Relaxed structures from a DFT study of these cases:
- an O vacancy with added H near the interface of amorphous HfO2 on amorphous InGaZn4O7
- an O vacancy near the interface of amorphous HfO2 on amorphous InGaZn4O7

They can include metastable forms and reference structures, such as a clean host or a free molecule. Learned potentials proposed many of the starting structures, and made any amorphous part.

A periodic cell (Ga11HHf40In11O156Zn44, charge +3), relaxed in r2SCAN:
263
Lattice="11 0 0 0 11 0 0 0 26.5684" pbc="T T T"
O 4.408 8.6 0.101
O 2.964 6.447 0.619
O 10.965 7.111 0.568
In 1.496 2.499 0.849
O 6.79 8.956 0.887
O 9.709 9.486 0.89
Zn 0.143 10.781 1.032
Zn 7.331 7.083 1.087
O 6.157 5.531 1.31
Zn 2.824 8.359 1.331
Zn 5.859 1.762 1.438
O 1.312 4.461 1.474
O 1.849 9.958 1.46
In 7.979 10.502 1.59
O 5.15 10.942 1.565
Zn 4.386 5.956 1.936
O 10.847 1.546 2.037
Zn 3.304 0.012 2.196
Zn 10.142 7.918 2.176
O 7.757 1.402 2.375
Zn 5.546 9.096 2.442
O 2.604 1.824 2.501
O 5.344 3.221 2.584
O 8.887 4.057 2.634
Zn 6.914 4.284 2.613
Ga 9.285 2.296 2.792
O 8.405 7.211 2.778
O 4.204 7.801 2.79
Zn 1.429 5.114 3.237
O 3.4 5.42 3.623
O 7.016 9.891 3.592
Zn 0.963 1.766 3.715
O 0.075 6.43 3.702
In 3.698 3.187 3.759
O 10.206 9.102 3.941
In 9.02 5.629 4.053
O 3.905 10.567 4.093
Zn 5.741 0.154 4.364
Ga 3.583 7.12 4.447
Zn 8.183 8.617 4.448
O 1.68 3.457 4.5
O 9.923 1.807 4.558
O 7.062 4.782 4.553
O 2.123 8.326 4.602
Ga 0.346 7.891 4.799
Zn 10.077 10.858 4.798
O 5.003 2.018 5.039
O 1.169 0.246 5.142
Ga 2.65 10.004 5.235
Zn 6.398 3.253 5.408
O 8.121 7.085 5.658
O 4.912 7.385 5.674
O 9.962 4.87 5.843
Zn 6.351 6.121 5.791
Zn 0.985 4.641 5.942
Zn 9.503 2.981 6.127
O 8.891 10.21 6.204
O 2.216 6.036 6.426
O 5.948 10.754 6.403
Ga 1.075 1.386 6.629
O 0.005 7.863 6.612
Zn 4.573 1.194 6.71
O 7.708 2.297 6.724
O 5.373 4.622 6.85
Zn 5.293 8.918 6.768
Ga 7.665 0.366 6.931
O 3.153 9.415 6.97
O 0.412 3.036 7.086
In 9.372 6.451 7.214
O 2.748 1.076 7.35
Zn 3.693 5.367 7.447
Zn 10.293 9.503 7.541
Zn 1.93 7.693 7.568
O 10.821 0.495 7.693
In 6.424 3.558 8.336
O 7.843 5.195 8.31
O 6.276 8.212 8.362
O 5.096 1.944 8.455
Ga 2.535 10.507 8.492
O 7.649 0.129 8.754
Zn 0.76 4.092 8.791
O 9.291 8.085 8.82
O 1.125 9.289 8.793
O 2.661 4.185 8.927
O 10.495 5.529 8.87
O 3.381 6.99 8.918
Zn 3.264 2.356 9.216
Ga 0.086 1.244 9.336
Zn 5.723 0.469 9.502
Zn 4.613 8.37 9.512
O 4.069 10.267 9.614
In 6.744 6.379 9.669
O 1.878 0.926 9.789
Zn 8.989 4.253 9.791
In 7.623 9.271 9.809
O 10.56 2.926 10.028
O 5.316 4.873 10.015
Ga 10.062 6.868 10.102
O 7.392 3.055 10.227
In 3.298 5.551 10.473
O 10.111 0.265 10.564
Zn 8.133 1.292 10.572
In 0.157 9.443 10.704
O 8.59 6.008 10.922
O 6.109 7.971 10.888
O 4.024 2.2 11.078
O 0.516 7.378 11.073
O 6.759 10.974 11.088
Zn 5.659 3.394 11.368
O 9.032 8.86 11.39
In 3.439 0.116 11.573
Zn 10.585 1.99 11.869
O 1.772 9.881 11.984
O 2.092 4.738 12.057
O 3.825 6.875 12.129
Zn 2.225 8.002 12.168
Zn 2.639 2.817 12.333
O 8.855 1.52 12.496
Zn 8.922 10.471 12.527
H 8.543 4.385 12.564
Zn 8.434 7.345 12.554
O 4.737 9.754 12.599
Ga 5.254 7.996 12.656
Zn 6.233 0.032 12.991
O 1.065 1.778 12.966
O 5.135 4.116 13.124
Zn 0.614 5.612 13.167
O 3.806 0.932 13.51
O 8.24 4.191 13.462
O 6.7 7.133 13.473
Zn 3.479 5.188 13.593
O 9.76 6.593 13.791
O 1.533 7.241 13.762
O 10.346 9.93 13.814
Zn 1.105 10.863 13.807
O 6.516 1.811 13.879
Zn 6.485 5.17 13.894
O 7.553 9.928 13.901
Ga 8.275 2.341 14.131
O 2.912 3.25 14.301
Zn 10.848 8.14 14.401
O 10.913 4.256 14.484
Hf 4.761 2.306 14.732
O 4.635 8.226 14.723
Zn 4.098 10.272 14.659
Hf 1.121 2.701 14.982
O 2.229 9.702 14.96
O 9.517 1.475 15.24
Hf 9.301 5.24 15.332
O 3.152 5.764 15.429
Hf 8.895 10.306 15.397
Hf 2.624 7.711 15.506
O 1.134 0.874 15.639
O 7.283 5.806 15.595
Hf 6.515 7.757 15.644
O 8.235 3.562 15.944
O 8.482 8.34 16.004
O 4.783 0.735 16.058
O 5.059 3.817 16.067
O 0.713 7.651 16.174
O 7.589 0.431 16.461
O 10.462 9.84 16.561
O 1.807 3.374 16.765
O 5.431 6.626 17.024
O 5.934 9.14 17.014
Hf 1.441 10.342 16.977
O 9.75 5.969 17.094
Hf 3.366 4.681 17.152
O 2.963 8.853 17.227
Hf 8.789 2.002 17.264
Hf 6.602 4.695 17.388
Hf 10.243 7.949 17.532
Hf 5.904 0.116 17.653
O 10.214 3.474 18.044
O 2.062 0.788 18.152
O 10.276 0.942 18.228
Hf 4.516 7.982 18.237
O 7.316 2.968 18.274
O 3.002 6.319 18.289
Hf 0.933 2.35 18.516
O 4.909 4.349 18.502
O 7.68 5.83 18.71
O 0.479 9.322 18.69
O 7.62 0.451 18.899
O 8.802 8.702 18.867
O 4.797 9.943 18.978
O 5.181 1.554 19.206
O 2.335 3.878 19.156
Hf 9.556 5.116 19.179
O 0.198 6.711 19.156
Hf 9.402 10.62 19.599
O 5.663 7.455 19.843
Hf 4.218 3.293 20.091
Hf 1.814 5.708 20.083
Hf 7.239 2.051 20.325
Hf 7.698 7.738 20.282
O 8.658 3.671 20.399
O 0.645 2.056 20.502
Hf 1.178 8.909 20.493
Hf 4.421 0.05 20.568
O 2.764 7.591 20.618
O 2.456 10.42 20.626
O 10.949 4.692 20.742
O 9.017 1.17 20.824
O 8.985 6.427 20.916
O 5.922 3.478 21.098
O 10.905 10.422 21.068
O 3.389 1.752 21.179
O 3.539 4.984 21.197
O 8.387 9.55 21.25
O 6.236 0.549 21.41
Hf 10.029 2.781 21.589
Hf 4.723 7.42 21.693
Hf 1.619 0.846 21.876
O 4.75 9.492 21.879
O 10.98 7.987 22.039
O 6.749 8.017 22.154
O 1.408 5.932 22.304
Hf 10.2 5.926 22.478
O 5.754 5.919 22.638
O 7.854 2.559 22.663
Hf 6.63 10.061 22.718
O 1.694 3.157 22.895
Hf 9.946 9.896 22.882
O 10.847 1.173 22.967
Hf 6.542 4.097 22.981
O 1.581 9.711 22.996
Hf 2.898 4.611 23.125
O 10.303 3.974 23.226
O 8.276 5.504 23.428
O 3.587 7.356 23.365
Hf 1.547 7.687 23.478
O 4.613 3.493 23.622
O 8.317 10.907 23.557
O 2.434 0.957 23.785
O 8.873 8.28 23.776
Hf 7.132 7.1 24.093
O 5.739 0.604 24.219
Hf 0.502 2.481 24.525
O 10.959 6.725 24.482
O 6.088 8.913 24.494
Hf 7.753 1.517 24.66
O 2.439 5.694 24.805
O 10.781 9.71 24.784
Hf 4.078 1.885 24.856
Zn 9.126 4.169 24.915
O 7.184 3.586 24.97
Hf 1.856 10.429 25.011
O 9.536 2.104 25.133
O 5.625 6.115 25.242
O 2.141 8.411 25.3
Hf 3.93 7.142 25.442
O 2.388 2.939 25.553
Hf 9.863 8.105 25.656
O 3.677 0.035 25.792
O 10.966 4.12 25.753
O 8.205 7 25.906
O 0.831 0.897 26.054
Hf 5.564 10.181 26.054
O 7.268 0.408 26.335
Zn 5.903 4.396 26.253
O 5.109 2.602 26.39
Hf 1.098 5.64 26.4

A periodic cell (Ga11HHf40In11O156Zn44, charge +1), relaxed in r2SCAN:
263
Lattice="11 0 0 0 11 0 0 0 26.5684" pbc="T T T"
O 4.367 8.602 0.152
O 10.945 7.095 0.527
O 2.94 6.461 0.672
In 1.47 2.473 0.864
O 6.768 8.955 0.901
O 9.718 9.478 0.851
Zn 7.322 7.089 1.079
Zn 0.169 10.751 1.065
O 6.171 5.527 1.313
Zn 5.903 1.756 1.395
O 1.28 4.442 1.486
Zn 2.843 8.344 1.455
O 5.147 10.952 1.526
O 1.84 9.926 1.594
In 7.995 10.494 1.56
O 10.871 1.531 2.044
Zn 4.428 6.008 1.965
Zn 10.204 7.928 2.144
Zn 3.322 0.029 2.193
O 7.799 1.403 2.336
O 2.627 1.831 2.498
Zn 5.534 9.137 2.492
O 5.409 3.193 2.566
O 8.917 4.073 2.605
Zn 6.935 4.31 2.652
O 8.455 7.232 2.724
Ga 9.311 2.31 2.776
O 4.245 7.793 2.882
Zn 1.506 5.166 3.214
O 3.478 5.407 3.62
O 0.153 6.531 3.619
O 7.061 9.933 3.571
Zn 0.995 1.807 3.741
In 3.76 3.186 3.737
O 10.249 9.186 3.901
In 9.088 5.659 4.009
O 4.027 10.593 4.048
Zn 8.223 8.616 4.326
Zn 5.84 0.241 4.383
O 1.748 3.503 4.449
O 9.971 1.847 4.53
O 7.143 4.836 4.573
Ga 3.636 7.057 4.593
O 2.212 8.378 4.605
Ga 0.421 7.987 4.735
Zn 10.14 10.912 4.805
O 5.073 2.058 5.046
O 1.288 0.309 5.172
Ga 2.766 10.055 5.197
Zn 6.435 3.334 5.465
O 8.274 7.164 5.579
O 5.07 7.394 5.716
O 10.098 4.927 5.75
Zn 1.105 4.684 5.9
Zn 6.545 6.129 5.988
Zn 9.618 3.05 6.103
O 2.42 6.111 6.232
O 9.038 10.369 6.296
O 6.099 10.851 6.396
O 0.113 7.947 6.554
Ga 1.218 1.406 6.699
Zn 5.447 8.999 6.718
Zn 4.743 1.295 6.783
O 7.837 2.415 6.758
O 5.456 4.542 6.853
O 3.336 9.515 6.91
Ga 7.775 0.489 7.005
O 0.503 3.061 6.978
In 9.515 6.517 7.13
O 2.907 1.18 7.44
Zn 3.784 5.307 7.366
Zn 2.051 7.706 7.497
Zn 10.413 9.563 7.53
O 0.138 0.432 7.833
O 7.746 5.536 7.974
In 6.7 3.673 8.399
O 6.463 8.395 8.351
O 5.316 2.066 8.485
Ga 2.692 10.515 8.467
O 10.754 5.678 8.624
O 7.754 0.299 8.826
Zn 0.734 4.035 8.75
O 2.725 4.205 8.812
O 3.57 6.995 8.762
O 1.407 9.171 8.764
O 9.514 8.217 8.939
Zn 3.404 2.41 9.214
Zn 4.724 8.428 9.4
Ga 0.298 1.123 9.552
In 6.816 6.509 9.559
O 4.236 10.286 9.577
Zn 5.752 0.647 9.703
O 2.097 0.792 9.897
In 7.741 9.402 9.858
O 10.884 2.82 9.988
O 5.475 4.92 9.994
Ga 10.092 6.646 10.007
In 3.498 5.583 10.305
O 7.484 3.21 10.417
O 10.162 0.015 10.451
Zn 8.267 1.412 10.5
In 0.179 9.204 10.495
O 8.51 6.182 10.878
O 6.045 7.985 10.858
O 4.223 2.067 11.014
O 0.474 7.198 11.071
O 6.906 0.035 11.153
Zn 5.692 3.388 11.379
O 8.96 8.956 11.539
In 3.4 10.951 11.517
Zn 8.713 4.354 11.586
H 1.495 4.558 11.7
O 2.467 4.436 11.788
Zn 10.717 2.962 11.964
O 1.68 9.74 11.96
O 3.718 6.799 12.111
Zn 2.049 7.836 12.221
O 9.098 1.677 12.334
Zn 9.398 10.73 12.3
Zn 2.802 2.51 12.39
Zn 8.278 7.489 12.572
Ga 5.15 7.933 12.591
O 4.733 9.73 12.599
O 0.992 1.866 12.948
Zn 10.947 5.478 13.001
Zn 6.373 10.814 12.998
O 5.113 4.051 13.137
O 6.56 7.048 13.413
O 3.673 0.927 13.451
O 8.175 4.161 13.499
Zn 3.45 5.137 13.609
Zn 1.041 10.919 13.724
O 6.512 1.672 13.804
O 1.32 7.003 13.766
Ga 8.249 2.342 13.888
Zn 6.488 5.109 13.915
O 9.533 6.648 13.86
O 10.221 9.979 13.873
O 2.91 3.257 14.306
Zn 10.748 8.135 14.341
O 7.162 9.589 14.285
Zn 4.046 10.239 14.62
Hf 4.771 2.265 14.687
O 10.809 4.253 14.736
O 4.486 8.177 14.691
O 2.141 9.701 14.865
Hf 1.099 2.73 14.971
O 9.282 1.526 15.185
Hf 9.208 5.282 15.439
O 3.086 5.747 15.445
Hf 2.52 7.684 15.415
Hf 8.737 10.325 15.377
Hf 6.475 7.846 15.545
O 0.989 0.884 15.585
O 7.203 5.888 15.612
O 4.73 0.685 15.992
O 5.04 3.753 16.048
O 8.466 8.32 16.095
O 8.139 3.745 16.207
O 0.607 7.865 16.151
O 7.511 0.443 16.543
O 10.262 9.979 16.594
O 1.815 3.316 16.786
Hf 1.308 10.297 16.876
O 5.34 6.576 17.022
O 5.838 9.111 16.999
Hf 3.341 4.646 17.146
Hf 8.697 2.058 17.228
O 9.759 6.029 17.199
O 2.868 8.778 17.164
Hf 6.544 4.707 17.39
Hf 10.095 8.039 17.496
Hf 5.81 0.079 17.664
O 1.925 0.724 18.076
O 10.198 3.508 18.063
Hf 4.425 7.924 18.197
O 10.125 1.017 18.278
O 7.205 2.86 18.325
O 2.936 6.249 18.323
Hf 0.866 2.32 18.513
O 4.844 4.271 18.509
O 0.32 9.408 18.638
O 7.614 5.786 18.75
O 8.713 8.67 18.909
O 7.458 0.292 19.002
O 4.691 9.885 18.956
O 5.051 1.491 19.203
O 2.273 3.815 19.202
Hf 9.494 5.093 19.213
O 0.269 6.882 19.333
Hf 9.323 10.606 19.572
O 5.596 7.43 19.832
Hf 4.143 3.228 20.099
Hf 1.798 5.679 20.099
Hf 7.162 1.978 20.321
Hf 7.619 7.702 20.303
O 8.6 3.626 20.39
Hf 1.035 8.767 20.38
O 0.59 1.999 20.511
O 2.355 10.319 20.545
O 2.721 7.572 20.628
Hf 4.312 10.967 20.553
O 10.902 4.673 20.734
O 8.944 1.118 20.845
O 8.939 6.406 20.929
O 5.856 3.408 21.11
O 10.838 10.34 21.051
O 3.292 1.668 21.184
O 3.535 4.995 21.188
O 8.309 9.513 21.279
O 6.119 0.513 21.431
Hf 9.974 2.732 21.58
Hf 4.65 7.373 21.672
Hf 1.543 0.711 21.835
O 4.66 9.44 21.893
O 10.915 7.982 22.061
O 6.666 7.986 22.166
O 1.369 5.934 22.31
Hf 10.177 5.894 22.476
O 5.709 5.874 22.641
O 7.817 2.519 22.671
Hf 6.535 10.041 22.731
Hf 9.837 9.855 22.84
O 10.804 1.15 22.944
O 1.702 3.259 22.971
Hf 6.51 4.059 22.972
O 1.624 9.713 22.984
Hf 2.928 4.681 23.146
O 10.264 3.936 23.206
O 8.237 5.476 23.428
O 3.531 7.257 23.364
Hf 1.504 7.707 23.456
O 4.592 3.473 23.633
O 8.239 10.871 23.566
O 2.331 0.992 23.775
O 8.8 8.25 23.773
Hf 7.07 7.063 24.09
O 5.689 0.572 24.231
Hf 0.509 2.462 24.496
O 10.927 6.704 24.459
O 6.005 8.871 24.512
Hf 7.728 1.503 24.654
O 10.759 9.649 24.712
Hf 4.029 1.874 24.85
Zn 9.107 4.137 24.906
O 2.436 5.659 24.875
O 7.155 3.571 24.972
Hf 1.812 10.422 24.978
O 9.515 2.078 25.11
O 5.566 6.102 25.259
O 2.125 8.409 25.278
Hf 3.88 7.154 25.477
O 2.364 2.895 25.599
Hf 9.829 8.074 25.624
O 10.949 4.095 25.742
O 3.626 0.011 25.767
O 8.17 6.972 25.893
O 0.796 0.851 26.058
Hf 5.523 10.17 26.066
O 7.239 0.402 26.331
Zn 5.875 4.386 26.262
O 5.08 2.588 26.372
Hf 1.078 5.605 26.417

A periodic cell (Ga11HHf40In11O156Zn44, charge +1), relaxed in r2SCAN:
263
Lattice="11 0 0 0 11 0 0 0 26.5684" pbc="T T T"
O 4.378 8.588 0.122
O 10.966 7.088 0.543
O 2.954 6.441 0.633
In 1.516 2.478 0.822
O 6.771 8.942 0.895
O 9.721 9.467 0.882
Zn 0.167 10.758 1.029
Zn 7.334 7.08 1.086
O 6.176 5.521 1.309
Zn 5.906 1.753 1.394
Zn 2.844 8.335 1.422
O 1.324 4.439 1.455
O 5.166 10.941 1.527
O 1.838 9.918 1.554
In 7.992 10.482 1.57
O 10.887 1.541 2.009
Zn 4.425 5.989 1.951
Zn 3.325 0.012 2.156
Zn 10.2 7.917 2.162
O 7.807 1.397 2.333
O 2.646 1.825 2.462
Zn 5.536 9.11 2.485
O 5.423 3.197 2.561
O 8.931 4.072 2.614
Zn 6.951 4.312 2.647
O 8.452 7.217 2.74
Ga 9.324 2.307 2.753
O 4.232 7.776 2.857
Zn 1.492 5.133 3.205
O 3.467 5.388 3.603
O 0.145 6.487 3.635
O 7.059 9.909 3.564
Zn 1.006 1.785 3.699
In 3.762 3.176 3.718
O 10.255 9.147 3.915
In 9.089 5.65 4.036
O 4.009 10.567 4.017
Zn 5.823 0.213 4.352
O 1.745 3.471 4.444
Zn 8.221 8.61 4.36
O 9.978 1.831 4.508
O 7.145 4.83 4.573
Ga 3.631 7.032 4.577
O 2.201 8.34 4.586
Ga 0.416 7.94 4.753
Zn 10.137 10.896 4.763
O 5.07 2.033 5.008
O 1.275 0.278 5.119
Ga 2.752 10.022 5.165
Zn 6.417 3.321 5.433
O 8.291 7.148 5.606
O 5.065 7.369 5.693
O 10.097 4.904 5.792
Zn 1.108 4.633 5.915
Zn 6.544 6.115 5.997
Zn 9.604 3.018 6.088
O 2.403 6.08 6.236
O 8.974 10.346 6.217
O 6.061 10.816 6.364
Ga 1.196 1.369 6.648
O 0.1 7.914 6.572
Zn 4.721 1.27 6.736
O 7.815 2.392 6.723
Zn 5.396 8.972 6.719
O 5.424 4.522 6.82
O 3.323 9.475 6.876
Ga 7.728 0.472 6.959
O 0.47 3.009 6.994
In 9.511 6.474 7.179
O 2.887 1.134 7.368
Zn 3.765 5.284 7.395
Zn 2.042 7.651 7.51
Zn 10.298 9.522 7.452
O 0.115 0.344 7.759
O 7.702 5.524 7.951
O 5.286 2.043 8.429
In 6.659 3.652 8.363
O 6.378 8.351 8.36
Ga 2.702 10.49 8.426
O 7.725 0.274 8.777
Zn 0.679 4.045 8.787
O 2.66 4.147 8.757
O 10.735 5.726 8.755
O 3.523 6.906 8.818
O 1.479 9.113 8.783
O 9.485 8.257 8.937
Zn 3.362 2.377 9.158
Ga 0.26 1.111 9.44
In 6.715 6.47 9.53
Zn 4.638 8.37 9.453
O 4.228 10.261 9.548
Zn 5.715 0.662 9.692
O 2.057 0.796 9.808
In 7.656 9.39 9.823
O 5.401 4.871 9.948
O 10.822 2.768 9.95
Ga 10.008 6.723 10.101
O 10.11 0.052 10.409
Zn 8.253 1.414 10.425
O 7.452 3.197 10.37
In 3.375 5.436 10.357
In 0.181 9.307 10.392
O 8.404 6.163 10.85
O 4.219 2.015 10.939
O 6.037 7.959 10.892
O 6.89 0.055 11.128
Zn 5.659 3.369 11.335
O 0.249 7.422 11.265
In 3.412 0.028 11.473
O 8.803 8.953 11.533
Zn 8.635 4.324 11.565
Zn 10.74 2.76 11.929
O 2.411 4.408 11.866
H 10.277 4.358 11.932
O 1.678 9.868 11.886
O 3.65 6.873 12.026
Zn 2.054 7.892 12.062
Zn 9.224 10.73 12.233
O 9.046 1.682 12.298
Zn 2.808 2.614 12.434
Zn 7.957 7.468 12.454
O 4.718 9.792 12.544
Ga 5.039 7.989 12.596
Zn 6.374 10.794 12.989
O 5.074 3.971 13.085
O 0.959 1.834 13.154
O 3.711 1.03 13.424
Zn 10.543 8.052 13.449
O 8.09 4.159 13.499
Zn 3.292 5.148 13.458
O 6.331 7.016 13.487
Zn 1.018 10.787 13.612
O 10.187 10.01 13.737
O 6.538 1.624 13.809
O 9.239 6.762 13.758
O 1.363 7.816 13.804
Ga 8.245 2.32 13.887
Zn 6.297 5.067 14.057
O 7.222 9.579 14.28
O 2.936 3.269 14.499
Hf 4.818 2.329 14.657
Zn 4.031 10.425 14.703
O 4.464 8.458 14.752
O 10.87 4.367 14.94
Hf 1.081 2.816 15.017
O 9.363 1.488 15.114
Hf 9.091 5.312 15.112
O 2.071 10.166 15.137
O 3.113 5.994 15.187
Hf 2.481 7.945 15.391
Hf 8.844 10.236 15.372
Hf 6.47 7.908 15.54
O 7.172 5.936 15.671
O 5.225 3.949 15.876
O 4.822 0.813 16.038
O 8.167 3.691 16.092
O 8.46 8.362 16.175
O 0.855 1.458 16.377
O 0.826 7.313 16.402
O 10.526 9.79 16.442
O 7.684 0.374 16.602
Zn 0.595 5.414 16.718
O 1.82 3.917 16.851
Hf 3.619 5.029 16.932
O 5.148 6.644 16.911
O 9.678 5.958 17.009
Hf 8.872 2.055 17.128
O 5.879 9.13 17.051
Hf 1.379 10.506 17.137
O 2.853 8.968 17.226
Hf 6.693 4.606 17.363
Hf 10.175 7.989 17.433
Hf 5.905 0.106 17.687
O 10.236 3.513 18.064
O 7.321 2.783 18.244
Hf 4.407 8.032 18.204
O 10.176 0.899 18.283
O 2.169 0.804 18.411
O 4.902 4.255 18.376
O 2.991 6.313 18.372
Hf 0.972 2.381 18.456
O 7.628 5.8 18.708
O 0.451 9.299 18.688
O 8.849 8.62 18.928
O 4.697 9.972 18.965
O 7.425 0.2 19.088
O 0.158 6.535 19.092
O 5.152 1.55 19.223
Hf 9.496 5.107 19.218
O 2.228 3.801 19.377
Hf 9.309 10.598 19.616
O 5.596 7.463 19.805
Hf 4.177 3.296 20.027
Hf 1.758 5.657 20.133
Hf 7.164 1.986 20.301
Hf 7.636 7.718 20.278
O 8.581 3.632 20.38
O 0.52 2.04 20.467
Hf 1.129 8.928 20.523
Hf 4.362 0.05 20.578
O 2.666 7.577 20.697
O 2.408 10.417 20.714
O 8.929 1.138 20.846
O 10.84 4.682 20.819
O 8.9 6.396 20.935
O 5.885 3.453 21.081
O 10.819 10.396 21.079
O 3.354 1.778 21.157
O 3.576 5.029 21.215
O 8.305 9.508 21.292
O 6.136 0.566 21.488
Hf 9.939 2.758 21.59
Hf 4.673 7.341 21.666
Hf 1.563 0.924 21.833
O 4.722 9.44 21.838
O 10.948 7.903 21.998
O 6.688 7.956 22.156
O 1.387 5.85 22.322
Hf 10.143 5.897 22.494
O 7.845 2.536 22.689
O 5.726 5.871 22.664
Hf 6.579 10.014 22.7
O 1.669 3.101 22.867
Hf 9.905 9.846 22.89
O 10.813 1.164 22.98
Hf 6.502 4.047 22.968
O 1.458 9.637 22.988
Hf 2.887 4.555 23.12
O 10.268 3.93 23.257
O 8.241 5.46 23.442
O 3.586 7.343 23.372
Hf 1.544 7.628 23.44
O 4.59 3.435 23.61
O 8.277 10.861 23.563
O 2.458 0.88 23.724
O 8.863 8.211 23.756
Hf 7.087 7.061 24.091
O 5.704 0.576 24.254
Hf 0.442 2.478 24.521
O 10.956 6.699 24.473
O 6.071 8.887 24.5
Hf 7.731 1.482 24.652
Hf 4.049 1.828 24.844
O 2.445 5.654 24.802
O 10.715 9.71 24.805
Zn 9.075 4.145 24.936
O 7.138 3.55 24.982
Hf 1.81 10.396 24.953
O 9.499 2.076 25.171
O 5.593 6.101 25.263
O 2.112 8.388 25.268
O 2.344 2.917 25.496
Hf 3.902 7.138 25.455
Hf 9.85 8.07 25.646
O 10.927 4.112 25.766
O 3.625 10.996 25.794
O 8.188 6.976 25.898
O 0.827 0.868 26.032
Hf 5.537 10.162 26.064
O 7.248 0.394 26.336
Zn 5.867 4.371 26.27
O 5.039 2.59 26.391
Hf 1.095 5.615 26.389
